Relaxed structures: Fd-3m ZnRh2O4(100) on P42/nmc HgI2(001)

1 cell of ZnRh2O4(100) on 2 of HgI2(001), with [01-1] along [110]; the film is strained by +3.5% and +3.5% in the plane and −4.1% along its normal. The learned potential PET-MAD placed the film on the substrate, for up to three pairs of terminations. DFT then relaxed up to 6 Å on each side of the interface, with the rest of the substrate held and the rest of the film rigid, and the same atoms of each slab alone.

The interface (8 Hg, 16 I, 44 O, 22 Rh and 11 Zn atoms), relaxed in r2SCAN+rVV10:
101
Lattice="4.4026 4.4026 0 -4.4026 4.4026 0 0 0 60.48" pbc="T T F"
I -2.188 4.402 7.389
I 2.215 4.402 7.389
Hg -4.388 4.395 9.161
Hg 0.015 4.395 9.161
I 0.012 2.2 10.926
I 0.012 6.602 10.926
I -2.201 4.403 13.573
I 2.201 4.403 13.573
Hg -2.201 2.201 15.343
Hg 2.201 2.201 15.343
I 0 2.201 17.113
I 0 6.604 17.113
I -2.201 4.403 19.858
I 2.201 4.403 19.858
Hg 0 0 21.628
Hg 0 4.403 21.628
I 0 2.201 23.398
I 0 6.604 23.398
I -2.251 4.384 25.903
I 2.088 4.139 26.181
Hg 2.264 6.081 27.961
Hg -1.89 5.014 28.382
I -0.212 7.424 29.766
I 0.463 2.674 29.866
Rh -2.074 2.579 30.413
O -1.964 4.597 30.435
O 2.231 5.13 30.717
Zn -1.11 5.766 31.686
Rh 0.139 2.628 32.564
O 2.206 2.774 32.602
O 0.285 4.716 32.611
Rh 2.369 4.891 32.566
O -1.925 2.54 32.698
O -0.082 0.632 32.766
Zn -3.215 3.76 33.596
Rh 2.318 2.646 34.619
O 0.243 2.782 34.597
O 2.179 4.697 34.632
Rh 0.119 4.842 34.62
O -1.946 4.988 34.611
O -0.029 6.903 34.622
Zn -0.992 1.537 35.603
O 2.447 2.516 36.65
O -0.02 4.972 36.649
O 0.246 0.314 36.657
O -2.222 2.77 36.657
Rh -2.089 4.845 36.652
Rh 0.112 7.046 36.652
Zn 1.213 3.744 37.672
Rh 0.115 0.442 38.692
O -0.013 2.508 38.696
Rh -2.087 2.643 38.691
O -2.215 4.71 38.687
O 2.444 4.978 38.695
O 0.241 7.178 38.687
Zn -0.987 5.945 39.711
O -0.02 0.57 40.726
O -1.956 2.516 40.727
Rh 0.112 2.643 40.729
O 2.181 2.77 40.734
O 0.246 4.717 40.735
Rh 2.313 4.845 40.729
Zn -3.19 3.744 41.749
Rh 2.316 2.643 42.769
O 0.241 2.775 42.765
O 2.188 4.71 42.765
Rh 0.115 4.844 42.769
O -1.959 4.978 42.773
O -0.013 6.911 42.773
Zn -0.987 1.543 43.788
O 0.246 0.314 44.812
O 2.447 2.516 44.804
O -2.222 2.77 44.811
Rh -2.089 4.845 44.807
O -0.02 4.972 44.803
Rh 0.112 7.046 44.807
Zn 1.213 3.744 45.826
Rh 0.115 0.442 46.846
Rh -2.087 2.643 46.846
O -2.215 4.71 46.842
O 2.444 4.978 46.85
O 0.241 7.178 46.842
O -0.013 2.508 46.851
Zn -0.969 5.938 47.875
O -0.024 0.564 48.885
O -1.947 2.492 48.877
Rh 0.113 2.64 48.875
O 2.165 2.792 48.858
O 0.26 4.694 48.863
Rh 2.308 4.832 48.883
Zn -3.287 3.602 49.867
O -0.101 6.813 50.768
Rh 2.302 2.542 50.901
O 0.226 2.729 50.887
O 2.16 4.644 50.936
O -2.011 4.93 50.866
Rh 0.057 4.818 50.951
Zn -0.779 1.225 51.724
O -0.416 4.894 52.801
Rh -2.226 5.163 52.854
O 0.361 0.758 53.114

The strained slab of Fd-3m ZnRh2O4(100) alone (44 O, 22 Rh and 11 Zn atoms), relaxed in r2SCAN+rVV10:
77
Lattice="4.4026 4.4026 0 -4.4026 4.4026 0 0 0 35.84" pbc="T T F"
O -1.76 4.53 6.597
Rh -1.78 2.699 6.806
O 2.363 5.274 6.867
Zn -1.391 5.71 7.978
O 2.086 2.801 8.747
Rh 2.25 4.888 8.719
O -2.05 2.57 8.778
Rh -0.041 2.659 8.791
O 0.168 4.74 8.775
O -0.173 0.656 8.986
Zn -3.344 3.831 9.82
Rh 2.285 2.645 10.791
O 0.251 2.786 10.805
O 2.139 4.691 10.815
Rh 0.093 4.841 10.793
O -1.979 4.974 10.774
O -0.053 6.894 10.793
Zn -1.005 1.503 11.787
O 0.237 0.299 12.829
O 2.437 2.501 12.822
O -2.232 2.755 12.829
Rh -2.099 4.829 12.824
O -0.03 4.957 12.821
Rh 0.102 7.03 12.824
Zn 1.203 3.728 13.844
Rh 0.106 0.426 14.864
O -0.023 2.493 14.868
Rh -2.097 2.627 14.863
O -2.224 4.695 14.86
O 2.434 4.962 14.867
O 0.232 7.162 14.859
Zn -0.996 5.93 15.883
O -0.03 0.554 16.898
O -1.965 2.501 16.899
Rh 0.103 2.628 16.902
O 2.171 2.755 16.906
O 0.237 4.701 16.907
Rh 2.304 4.829 16.901
Zn -3.199 3.728 17.921
Rh 2.306 2.627 18.941
O 0.232 2.76 18.937
O 2.179 4.695 18.937
Rh 0.106 4.829 18.941
O -1.969 4.962 18.945
O -0.023 6.895 18.946
Zn -0.996 1.527 19.96
O 0.237 0.299 20.984
O 2.437 2.501 20.976
O -2.232 2.755 20.983
Rh -2.099 4.829 20.979
O -0.03 4.957 20.976
Rh 0.102 7.03 20.979
Zn 1.203 3.728 21.998
Rh 0.106 0.426 23.018
O -0.023 2.493 23.023
Rh -2.097 2.627 23.018
O -2.224 4.695 23.014
O 2.434 4.962 23.022
O 0.232 7.162 23.014
Zn -0.979 5.922 24.047
O -1.956 2.477 25.049
Rh 0.103 2.624 25.047
O 2.155 2.776 25.03
O 0.25 4.678 25.035
O -0.033 0.549 25.057
Rh 2.298 4.816 25.055
Zn -3.297 3.587 26.039
O -0.11 6.798 26.94
O -2.021 4.914 27.038
Rh 2.292 2.526 27.073
O 0.217 2.714 27.059
O 2.15 4.629 27.108
Rh 0.048 4.803 27.123
Zn -0.789 1.209 27.896
O -0.426 4.879 28.973
Rh -2.235 5.148 29.026
O 0.352 0.743 29.287
